Relaxed structures: Pm-3n V3Si(111) on P63/mmc Mg(0001)

3 cells of V3Si(111) on 13 of Mg(0001), with [1-21] along [7-5-20]; the film is strained by −1.1% and −1.1% in the plane and +1.0% along its normal. The learned potential PET-MAD placed the film on the substrate, for up to three pairs of terminations. DFT then relaxed up to 6 Å on each side of the interface, with the rest of the substrate held and the rest of the film rigid, and the same atoms of each slab alone.

The interface (65 Mg, 27 Si and 81 V atoms), relaxed in r2SCAN+rVV10:
173
Lattice="-3.1418 10.8834 0 -7.8544 -8.1625 0 0 0 38.4" pbc="T T F"
Mg -7.854 -4.534 7.384
Mg -4.713 -4.534 7.384
Mg -9.425 -1.814 7.384
Mg -6.283 -1.814 7.384
Mg -3.142 -1.814 7.384
Mg -7.854 0.907 7.384
Mg -4.713 0.907 7.384
Mg -1.571 0.907 7.384
Mg -9.425 3.628 7.384
Mg -6.283 3.628 7.384
Mg -3.142 3.628 7.384
Mg -4.713 6.349 7.384
Mg -3.142 9.07 7.384
Mg -7.853 -6.35 10
Mg -6.282 -3.629 10
Mg -7.853 -0.908 10
Mg -4.711 -0.908 10
Mg -1.57 -0.908 10
Mg -9.424 1.813 10
Mg -6.282 1.813 10
Mg -3.14 1.813 10
Mg -7.853 4.534 10
Mg -4.711 4.534 10
Mg -1.57 4.534 10
Mg -6.282 7.254 10
Mg -3.14 7.254 10
Mg -7.854 -4.535 12.597
Mg -4.713 -4.535 12.597
Mg -9.425 -1.814 12.597
Mg -6.284 -1.814 12.597
Mg -3.142 -1.814 12.597
Mg -7.854 0.907 12.597
Mg -4.713 0.907 12.597
Mg -1.571 0.907 12.597
Mg -9.425 3.628 12.597
Mg -6.284 3.628 12.597
Mg -3.142 3.628 12.597
Mg -4.713 6.349 12.597
Mg -3.142 9.069 12.597
Mg -6.328 -3.577 15.083
Mg -4.749 -0.97 15.088
Mg -7.802 -0.902 15.092
Mg -6.149 1.764 15.146
Mg -2.965 2.025 15.137
Mg -7.779 4.287 15.136
Mg -6.409 7.154 15.142
Mg -3.416 7.317 15.144
Mg -1.608 4.692 15.155
Mg -1.703 -0.763 15.349
Mg -4.72 4.539 15.302
Mg -7.68 -6.299 15.35
Mg -9.486 1.645 15.353
Mg -5.215 -4.97 17.421
Mg -9.566 -1.142 17.421
Mg -4.075 0.687 17.412
Mg -3.502 -2.187 17.74
Mg -7.998 -4.016 17.754
Mg -7.347 0.773 17.751
Mg -1.167 1.327 18.039
Mg -9.258 3.081 18.041
Mg -3.7 9.226 18.048
Mg -5.603 3.09 18.067
Mg -3.015 4.491 18.083
Mg -5.51 6.035 18.078
Mg -6.271 -1.809 18.587
V -6.767 -5.593 19.846
V -2.775 -0.331 19.835
V -9.319 0.511 19.848
V -3.149 2.231 19.837
V -7.482 4.347 19.835
V -3.495 7.056 19.844
V -4.608 -3.957 19.903
V -8.982 -2.164 19.896
V -5.245 0.708 19.897
Si -7.35 1.897 20.582
Si -1.099 3.586 20.582
Si -5.688 8.164 20.587
V -6.651 -3.398 21.05
V -4.72 -1.324 21.069
V -7.475 -0.69 21.051
V -1.23 1.046 21.053
V -5.022 2.943 21.054
V -9.479 3.289 21.062
V -3.171 5.085 21.065
V -5.938 5.616 21.05
V -3.423 9.305 21.056
Si -5.252 -5.405 21.873
Si -9.915 -0.889 21.876
Si -3.674 0.888 21.874
V -7.729 -5.691 22.488
V -4.199 -3.148 22.487
V -8.489 -2.941 22.482
V -2.19 -1.109 22.488
V -6.165 0.679 22.485
V -8.931 1.393 22.485
V -2.664 3.169 22.484
V -6.922 3.454 22.483
V -4.553 7.014 22.489
Si -7.854 -8.151 23.148
Si -6.287 -1.804 23.144
Si -4.712 4.548 23.157
V -6.423 -4.277 23.824
V -4.073 -0.689 23.823
V -8.35 -0.443 23.828
V -2.077 1.354 23.818
V -4.848 2.066 23.816
V -8.791 3.861 23.812
V -2.495 5.667 23.812
V -6.788 5.903 23.82
V -3.263 8.421 23.816
Si -7.332 1.835 24.486
Si -1.054 3.632 24.485
Si -5.75 8.171 24.487
V -7.462 -6.573 25.186
V -5.112 -2.93 25.188
V -7.849 -2.255 25.189
V -1.565 -0.441 25.189
V -5.891 -0.224 25.186
V -9.824 1.604 25.188
V -3.541 3.418 25.188
V -6.278 4.094 25.189
V -4.32 6.124 25.186
Si -5.237 -5.43 25.871
Si -9.95 -0.895 25.871
Si -3.666 0.919 25.871
V -7.333 -4.064 26.529
V -3.802 -1.578 26.527
V -7.719 0.238 26.529
V -1.435 2.052 26.529
V -5.762 2.284 26.529
V -8.515 2.957 26.527
V -2.231 4.771 26.527
V -6.148 6.587 26.529
V -4.191 8.633 26.529
Si -7.855 -8.148 27.225
Si -6.284 -1.799 27.225
Si -4.713 4.55 27.225
V -6.835 -5.897 27.868
V -4.843 -3.81 27.867
V -8.744 -2.04 27.871
V -2.461 -0.226 27.871
V -5.264 0.452 27.868
V -9.556 0.725 27.867
V -3.272 2.539 27.867
V -7.173 4.308 27.871
V -3.693 6.8 27.868
Si -8.903 -4.519 28.542
Si -2.62 -2.705 28.542
Si -7.332 1.829 28.542
V -6.762 -3.391 29.262
V -4.668 -1.418 29.265
V -7.423 -0.588 29.267
V -1.139 1.226 29.267
V -5.191 2.958 29.262
V -9.38 3.117 29.265
V -3.097 4.93 29.265
V -5.852 5.761 29.267
V -3.62 9.306 29.262
Si -5.238 -5.426 29.749
Si -9.95 -0.891 29.749
Si -3.667 0.922 29.749
V -7.642 -5.55 30.524
V -4.143 -3.283 30.528
V -8.636 -2.912 30.525
V -2.353 -1.098 30.525
V -6.072 0.799 30.524
V -8.856 1.252 30.528
V -2.572 3.066 30.528
V -7.065 3.437 30.525
V -4.501 7.148 30.524
Si -7.855 -8.148 31.099
Si -6.284 -1.799 31.099
Si -4.713 4.55 31.099

The strained slab of Pm-3n V3Si(111) alone (27 Si and 81 V atoms), relaxed in r2SCAN+rVV10:
108
Lattice="-3.1418 10.8834 0 -7.8544 -8.1625 0 0 0 25.6" pbc="T T F"
V -6.716 -5.683 7.184
V -4.703 -4.013 7.183
V -8.975 -2.056 7.184
V -2.692 -0.241 7.184
V -9.414 0.522 7.183
V -5.146 0.666 7.184
V -3.132 2.336 7.183
V -7.405 4.293 7.184
V -3.575 7.015 7.184
Si -8.893 -4.519 7.834
Si -2.61 -2.705 7.834
Si -7.322 1.83 7.834
V -6.57 -3.417 8.393
V -4.728 -1.241 8.396
V -7.53 -0.733 8.393
V -1.246 1.081 8.394
V -4.999 2.932 8.393
V -9.441 3.294 8.396
V -3.157 5.108 8.396
V -5.959 5.616 8.393
V -3.429 9.28 8.394
Si -5.227 -5.427 9.201
Si -9.94 -0.892 9.201
Si -3.656 0.922 9.201
V -7.7 -5.681 9.746
V -4.215 -3.16 9.742
V -8.483 -2.905 9.744
V -2.2 -1.091 9.744
V -6.129 0.668 9.746
V -8.928 1.375 9.742
V -2.644 3.189 9.742
V -6.912 3.444 9.744
V -4.558 7.017 9.746
Si -7.847 -8.147 10.458
Si -6.276 -1.798 10.458
Si -4.705 4.55 10.458
V -6.417 -4.27 11.127
V -4.063 -0.687 11.127
V -8.347 -0.441 11.131
V -2.064 1.374 11.131
V -4.846 2.079 11.127
V -8.776 3.847 11.128
V -2.492 5.661 11.127
V -6.777 5.908 11.131
V -3.275 8.428 11.127
Si -8.893 -4.521 11.781
Si -2.61 -2.707 11.781
Si -7.322 1.827 11.781
V -7.453 -6.568 12.48
V -5.103 -2.925 12.482
V -7.84 -2.25 12.483
V -1.556 -0.436 12.483
V -5.882 -0.22 12.48
V -9.815 1.609 12.482
V -3.532 3.423 12.482
V -6.269 4.098 12.483
V -4.311 6.129 12.48
Si -5.228 -5.425 13.165
Si -9.941 -0.89 13.165
Si -3.657 0.924 13.165
V -7.324 -4.059 13.823
V -3.793 -1.573 13.821
V -7.71 0.243 13.823
V -1.426 2.057 13.823
V -5.753 2.289 13.823
V -8.505 2.962 13.821
V -2.222 4.776 13.821
V -6.139 6.592 13.823
V -4.182 8.638 13.823
Si -7.846 -8.143 14.519
Si -6.275 -1.794 14.519
Si -4.704 4.554 14.519
V -6.826 -5.892 15.163
V -4.834 -3.805 15.161
V -8.735 -2.035 15.166
V -2.452 -0.222 15.166
V -5.255 0.457 15.163
V -9.547 0.73 15.161
V -3.263 2.544 15.161
V -7.164 4.313 15.166
V -3.684 6.805 15.163
Si -8.894 -4.514 15.836
Si -2.611 -2.7 15.836
Si -7.323 1.834 15.836
V -6.753 -3.386 16.556
V -4.659 -1.413 16.559
V -7.414 -0.583 16.561
V -1.13 1.231 16.561
V -5.182 2.963 16.556
V -9.371 3.121 16.559
V -3.088 4.935 16.559
V -5.843 5.766 16.561
V -3.611 9.311 16.556
Si -5.229 -5.421 17.043
Si -9.941 -0.887 17.043
Si -3.658 0.927 17.043
V -7.633 -5.545 17.819
V -4.134 -3.278 17.822
V -8.627 -2.907 17.819
V -2.343 -1.093 17.819
V -6.062 0.804 17.819
V -8.847 1.257 17.822
V -2.563 3.071 17.822
V -7.056 3.442 17.819
V -4.492 7.153 17.819
Si -7.846 -8.143 18.393
Si -6.275 -1.794 18.393
Si -4.704 4.554 18.393

The interface (65 Mg, 27 Si and 81 V atoms), relaxed in r2SCAN+rVV10:
173
Lattice="-3.1418 10.8834 0 -7.8544 -8.1625 0 0 0 38.4" pbc="T T F"
Mg -7.854 -4.534 7.503
Mg -4.713 -4.534 7.503
Mg -9.425 -1.814 7.503
Mg -6.283 -1.814 7.503
Mg -3.142 -1.814 7.503
Mg -7.854 0.907 7.503
Mg -4.713 0.907 7.503
Mg -1.571 0.907 7.503
Mg -9.425 3.628 7.503
Mg -6.283 3.628 7.503
Mg -3.142 3.628 7.503
Mg -4.713 6.349 7.503
Mg -3.142 9.07 7.503
Mg -7.853 -6.35 10.119
Mg -6.282 -3.629 10.119
Mg -7.853 -0.908 10.119
Mg -4.711 -0.908 10.119
Mg -1.57 -0.908 10.119
Mg -9.424 1.813 10.119
Mg -6.282 1.813 10.119
Mg -3.14 1.813 10.119
Mg -7.853 4.534 10.119
Mg -4.711 4.534 10.119
Mg -1.57 4.534 10.119
Mg -6.282 7.254 10.119
Mg -3.14 7.254 10.119
Mg -7.854 -4.535 12.716
Mg -4.713 -4.535 12.716
Mg -9.425 -1.814 12.716
Mg -6.284 -1.814 12.716
Mg -3.142 -1.814 12.716
Mg -7.854 0.907 12.716
Mg -4.713 0.907 12.716
Mg -1.571 0.907 12.716
Mg -9.425 3.628 12.716
Mg -6.284 3.628 12.716
Mg -3.142 3.628 12.716
Mg -4.713 6.349 12.716
Mg -3.142 9.069 12.716
Mg -6.377 -3.627 15.227
Mg -9.395 1.774 15.232
Mg -6.26 1.863 15.241
Mg -3.098 1.89 15.22
Mg -7.908 4.531 15.24
Mg -3.11 7.179 15.221
Mg -7.867 -6.364 15.332
Mg -1.528 -1.029 15.327
Mg -7.841 -0.903 15.338
Mg -4.624 -0.796 15.324
Mg -4.731 4.552 15.333
Mg -6.423 7.285 15.329
Mg -1.581 4.532 15.521
Mg -5.963 -1.937 17.726
Mg -1.826 0.708 17.73
Mg -4.75 6.666 17.717
Mg -5.093 -4.681 17.782
Mg -4.636 1.313 17.784
Mg -9.503 3.329 17.839
Mg -6.495 3.842 17.848
Mg -2.805 8.796 17.784
Mg -7.553 0.979 17.852
Mg -8.886 -1.873 18.349
Mg -3.125 -1.815 18.275
Mg -3.357 4.102 18.344
Mg -8.155 -4.974 18.353
Si -6.867 -0.756 19.802
Si -0.34 0.876 19.797
Si -5.334 5.297 19.797
V -4.232 -3.857 20.315
V -6.866 -3.417 20.267
V -4.358 0.153 20.318
V -9.076 0.667 20.301
V -2.652 2.223 20.273
V -5.444 2.683 20.292
V -8.988 4.805 20.29
V -3.018 6.628 20.275
V -3.946 9.144 20.322
Si -1.559 4.526 20.984
Si -7.837 2.713 21.124
Si -3.129 -1.818 21.199
V -7.864 -5.624 21.575
V -5.666 -2.068 21.604
V -8.468 -1.302 21.576
V -2.079 0.506 21.6
V -4.06 4.19 21.58
V -4.787 6.992 21.601
V -6.338 0.704 21.653
V -10.329 2.426 21.652
V -6.851 5.023 21.657
Si -5.736 -4.509 22.329
Si -4.155 1.786 22.334
Si -2.638 8.152 22.334
V -7.832 -3.166 22.946
V -3.516 -3.45 23.024
V -1.521 -1.334 23.024
V -4.351 -0.665 23.026
V -8.265 1.089 22.997
V -1.941 2.925 22.953
V -6.222 3.159 23
V -9.036 3.897 22.997
V -2.753 5.664 22.954
Si -6.824 -0.913 23.65
Si -0.498 0.93 23.649
Si -5.209 5.416 23.651
V -7.327 -4.989 24.305
V -5.37 -2.928 24.322
V -9.281 -1.148 24.308
V -2.968 0.675 24.324
V -5.763 1.347 24.318
V -10.073 1.601 24.318
V -3.78 3.401 24.307
V -7.694 5.202 24.318
V -4.193 7.682 24.326
Si -3.129 -1.818 25.008
Si -7.842 2.716 25.003
Si -1.557 4.53 24.986
V -6.801 -6.809 25.698
V -7.182 -2.49 25.697
V -0.898 -0.676 25.697
V -5.23 -0.46 25.698
V -7.967 0.219 25.7
V -1.683 2.033 25.7
V -5.611 3.858 25.697
V -3.659 5.889 25.698
V -6.396 6.568 25.7
Si -5.747 -4.54 26.381
Si -4.176 1.808 26.381
Si -2.605 8.157 26.381
V -8.229 -4.774 27.018
V -4.709 -2.272 27.018
V -9.014 -2.038 27.018
V -2.73 -0.224 27.018
V -6.658 1.575 27.018
V -9.421 2.263 27.018
V -3.138 4.077 27.018
V -7.443 4.311 27.018
V -5.087 7.923 27.018
Si -6.795 -0.914 27.719
Si -0.511 0.9 27.719
Si -5.224 5.435 27.719
V -6.178 -6.139 28.405
V -4.149 -4.117 28.408
V -6.912 -3.368 28.407
V -4.607 0.21 28.405
V -8.861 0.418 28.408
V -2.578 2.232 28.408
V -5.341 2.98 28.407
V -3.036 6.558 28.405
V -3.77 9.329 28.407
Si -3.128 -1.821 28.957
Si -7.841 2.714 28.957
Si -1.557 4.528 28.957
V -8.058 -5.637 29.774
V -5.54 -1.991 29.777
V -8.355 -1.46 29.777
V -2.072 0.353 29.777
V -6.487 0.712 29.774
V -10.253 2.543 29.777
V -3.969 4.357 29.777
V -6.784 4.888 29.777
V -4.916 7.06 29.774
Si -5.748 -4.544 30.34
Si -4.177 1.805 30.34
Si -2.606 8.153 30.34
V -7.908 -3.341 30.961
V -3.618 -3.275 30.96
V -1.624 -1.527 30.961
V -4.138 -0.672 30.962
V -8.331 1.26 30.96
V -6.337 3.008 30.961
V -2.047 3.074 30.96
V -8.851 3.863 30.962
V -2.567 5.677 30.962

The strained slab of Pm-3n V3Si(111) alone (27 Si and 81 V atoms), relaxed in r2SCAN+rVV10:
108
Lattice="-3.1418 10.8834 0 -7.8544 -8.1625 0 0 0 25.6" pbc="T T F"
Si -6.786 -0.904 7.17
Si -0.502 0.91 7.17
Si -5.215 5.445 7.17
V -6.007 -6.196 7.781
V -4.167 -3.93 7.777
V -7.055 -3.475 7.778
V -4.436 0.152 7.781
V -8.88 0.604 7.777
V -2.596 2.418 7.776
V -5.485 2.873 7.778
V -2.865 6.5 7.781
V -3.913 9.223 7.778
Si -3.127 -1.813 8.566
Si -7.84 2.722 8.566
Si -1.556 4.535 8.566
V -7.901 -5.647 9.007
V -5.635 -2.111 9.007
V -8.414 -1.308 9.004
V -2.13 0.506 9.004
V -6.33 0.702 9.007
V -10.348 2.424 9.007
V -4.064 4.238 9.007
V -6.843 5.04 9.004
V -4.76 7.051 9.007
Si -5.744 -4.533 9.755
Si -4.173 1.815 9.755
Si -2.602 8.164 9.755
V -3.521 -3.443 10.432
V -7.804 -3.152 10.433
V -1.52 -1.338 10.433
V -4.341 -0.656 10.429
V -8.234 1.091 10.432
V -1.95 2.905 10.432
V -6.233 3.197 10.433
V -9.053 3.879 10.429
V -2.77 5.693 10.428
Si -6.792 -0.905 11.091
Si -0.508 0.909 11.091
Si -5.221 5.444 11.091
V -7.332 -4.996 11.741
V -5.354 -2.929 11.743
V -9.263 -1.142 11.744
V -2.98 0.672 11.744
V -5.761 1.353 11.741
V -10.067 1.606 11.743
V -3.783 3.42 11.742
V -7.692 5.206 11.744
V -4.19 7.701 11.741
Si -3.126 -1.814 12.431
Si -7.839 2.721 12.431
Si -1.555 4.535 12.431
V -6.799 -6.804 13.128
V -7.179 -2.486 13.126
V -0.895 -0.672 13.126
V -5.228 -0.456 13.128
V -7.964 0.223 13.129
V -1.681 2.037 13.129
V -5.608 3.862 13.126
V -3.657 5.893 13.128
V -6.393 6.572 13.129
Si -5.744 -4.536 13.811
Si -4.173 1.812 13.811
Si -2.602 8.161 13.811
V -8.226 -4.77 14.447
V -4.706 -2.268 14.448
V -9.011 -2.034 14.448
V -2.727 -0.22 14.448
V -6.655 1.579 14.447
V -9.419 2.267 14.448
V -3.135 4.081 14.448
V -7.44 4.315 14.448
V -5.084 7.928 14.447
Si -6.792 -0.91 15.148
Si -0.508 0.904 15.148
Si -5.221 5.439 15.148
V -6.175 -6.135 15.834
V -4.146 -4.113 15.838
V -6.909 -3.364 15.837
V -4.604 0.214 15.834
V -8.858 0.422 15.838
V -2.575 2.236 15.838
V -5.338 2.984 15.837
V -3.033 6.562 15.834
V -3.767 9.333 15.837
Si -3.126 -1.817 16.387
Si -7.838 2.718 16.387
Si -1.555 4.532 16.387
V -8.055 -5.633 17.203
V -5.537 -1.987 17.206
V -8.352 -1.456 17.207
V -2.069 0.357 17.207
V -6.484 0.716 17.203
V -10.25 2.547 17.206
V -3.967 4.361 17.206
V -6.782 4.892 17.207
V -4.913 7.064 17.203
Si -5.745 -4.54 17.769
Si -4.174 1.809 17.769
Si -2.603 8.157 17.769
V -7.905 -3.337 18.391
V -3.616 -3.271 18.389
V -1.622 -1.523 18.391
V -4.135 -0.668 18.391
V -8.328 1.264 18.389
V -6.334 3.012 18.391
V -2.045 3.078 18.389
V -8.848 3.867 18.391
V -2.564 5.681 18.391
